Relaxed crystal structures

Na3BiSe3 (P213), relaxed in r2SCAN+rVV10:
{"group": "P2_13", "cell": {"a": 8.882}, "sites": [["Bi", "4a", 0.2995, 0.2995, 0.2995], ["Na", "4a", 0.5767, 0.5767, 0.5767], ["Na", "4a", 0.8249, 0.8249, 0.8249], ["Na", "4a", 0.0666, 0.0666, 0.0666], ["Se", "12b", 0.0076, 0.2474, 0.3709]]}

NaBiSe2 (I41/amd), relaxed in r2SCAN+rVV10:
{"group": "I4_1/amd", "origin": 1, "cell": {"a": 5.868, "c": 12.04}, "sites": [["Na", "4a", 0, 0, 0], ["Bi", "4b", 0, 0, 0.5], ["Se", "8e", 0, 0, 0.2568]]}

NaBiSe2 (P41212), relaxed in r2SCAN+rVV10:
{"group": "P4_12_12", "cell": {"a": 5.929, "c": 12.025}, "sites": [["Na", "4a", 0.2435, 0.2435, 0], ["Bi", "4a", 0.7685, 0.7685, 0], ["Se", "8b", 0.2352, 0.7421, 0.9939]]}

LiBiSe2 (I41/amd), relaxed in r2SCAN+rVV10:
{"group": "I4_1/amd", "origin": 1, "cell": {"a": 5.767, "c": 11.574}, "sites": [["Li", "4a", 0, 0, 0], ["Bi", "4b", 0, 0, 0.5], ["Se", "8e", 0, 0, 0.2471]]}

LiBiSe2 (P41212), relaxed in r2SCAN+rVV10:
{"group": "P4_12_12", "cell": {"a": 5.778, "c": 11.564}, "sites": [["Li", "4a", 0.25, 0.25, 0], ["Bi", "4a", 0.7644, 0.7644, 0], ["Se", "8b", 0.2501, 0.7445, 0.0032]]}

LiBiSe2 (P41212), relaxed in HSEsol:
{"group": "P4_12_12", "cell": {"a": 5.732, "c": 11.514}, "sites": [["Li", "4a", 0.2484, 0.2484, 0], ["Bi", "4a", 0.7664, 0.7664, 0], ["Se", "8b", 0.2491, 0.7433, 0.0019]]}

NaBiSe2 (C2/c), relaxed in r2SCAN+rVV10:
{"group": "C2/c", "cell": {"a": 8.336, "b": 8.4, "c": 7.284, "beta": 124.06}, "sites": [["Na", "4e", 0, 0.1277, 0.25], ["Bi", "4e", 0, 0.6052, 0.25], ["Se", "8f", 0.259, 0.8828, 0.2625]]}

LiBiSe2 (R-3m), relaxed in r2SCAN+rVV10:
{"group": "R-3m", "cell": {"a": 4.096, "c": 19.699}, "sites": [["Li", "3a", 0, 0, 0], ["Bi", "3b", 0, 0, 0.5], ["Se", "6c", 0, 0, 0.2551]]}

LiBiSe2 (P3m1), relaxed in r2SCAN+rVV10:
{"group": "P3m1", "cell": {"a": 4.148, "c": 7.01}, "sites": [["Bi", "1a", 0, 0, 0], ["Se", "1b", "1/3", "2/3", 0.2248], ["Se", "1c", "2/3", "1/3", 0.7346], ["Li", "1b", "1/3", "2/3", 0.5873]]}

LiBiSe2 (Fd-3m), relaxed in r2SCAN+rVV10:
{"group": "Fd-3m", "origin": 2, "cell": {"a": 11.521}, "sites": [["Li", "16c", 0, 0, 0], ["Bi", "16d", 0.5, 0.5, 0.5], ["Se", "32e", 0.2452, 0.2452, 0.2452]]}
